Relaxed structures: In0.5625Ga0.4375As/In0.9375Ga0.0625As0.5P0.5 on InP(001)

Each layer is strained to the substrate's lattice, and an alloy is one quasirandom cell.

A superlattice of the two layers (As36Ga13In35P12), relaxed in r2SCAN:
96
Lattice="8.3226 0 0 0 8.3226 0 0 0 35.8183" pbc="T T T"
Ga 4.211 4.207 0.737
In 8.282 4.232 0.752
In 8.282 8.24 0.8
In 4.196 8.29 0.774
As 2.182 4.276 2.146
As 6.149 4.172 2.271
As 2.085 8.208 2.318
As 6.231 0 2.428
In 2.094 2.138 3.682
Ga 6.224 2.14 3.709
Ga 2.108 6.18 3.687
Ga 6.217 6.194 3.706
As 0.001 6.139 5.04
As 8.219 2.185 5.146
As 4.16 6.152 5.082
As 4.262 2.178 5.173
Ga 4.193 4.199 6.571
Ga 8.288 4.199 6.559
In 4.193 8.295 6.59
In 8.282 8.289 6.584
As 2.08 4.167 7.882
As 6.241 4.266 7.995
As 2.086 0.01 8.098
As 6.227 8.221 8.21
In 6.225 2.145 9.574
In 2.106 2.156 9.571
In 2.103 6.182 9.566
Ga 6.229 6.179 9.564
As 8.219 6.208 10.988
As 0.005 2.096 11.104
As 4.274 6.124 11.076
As 4.166 2.203 11.195
Ga 4.206 4.201 12.63
In 8.294 4.19 12.634
In 4.204 8.29 12.587
In 8.277 8.279 12.591
As 2.183 4.262 14.048
As 2.081 8.219 14.106
As 6.238 0.006 14.235
As 6.154 4.16 14.158
Ga 2.099 6.226 15.52
Ga 6.228 6.221 15.546
In 2.102 2.093 15.55
Ga 6.218 2.106 15.574
As 0.008 6.207 16.875
As 4.156 6.232 16.901
As 4.264 2.087 17.046
As 8.22 2.107 16.997
In 4.203 8.265 18.533
In 8.279 8.277 18.494
In 4.165 4.215 18.568
In 8.319 4.201 18.569
P 2.083 4.175 20.023
As 2.072 8.314 20.025
As 6.239 4.285 20.17
As 6.249 8.19 20.162
In 2.113 2.129 21.527
In 6.206 2.074 21.587
In 2.075 6.199 21.565
Ga 6.242 6.237 21.666
P 4.235 6.227 22.986
P 8.245 6.223 22.993
As 0.018 2.093 23.083
P 4.14 2.094 23.061
In 4.172 4.179 24.532
In 0.03 8.252 24.539
In 4.131 8.304 24.485
In 8.306 4.226 24.585
P 2.092 4.185 26.027
P 6.224 4.179 26.049
P 2.097 8.294 26.024
As 6.225 8.308 26.054
In 2.078 2.077 27.489
In 6.244 2.13 27.549
In 2.121 6.241 27.536
In 6.198 6.196 27.593
As 0.01 2.087 29.116
As 4.149 2.094 29.099
As 0.016 6.234 29.094
P 4.141 6.221 29.073
In 4.126 4.22 30.635
In 4.176 8.257 30.581
In 0.037 4.175 30.697
In 8.301 8.308 30.682
P 2.103 4.178 32.169
As 6.221 4.263 32.217
As 2.121 8.315 32.179
As 6.193 8.215 32.253
In 2.168 2.135 33.673
In 6.166 2.094 33.691
In 2.105 6.197 33.71
Ga 6.215 6.219 33.711
P 8.208 6.246 35.028
As 0.01 2.064 35.138
P 4.274 6.15 35.134
P 4.163 2.185 35.265
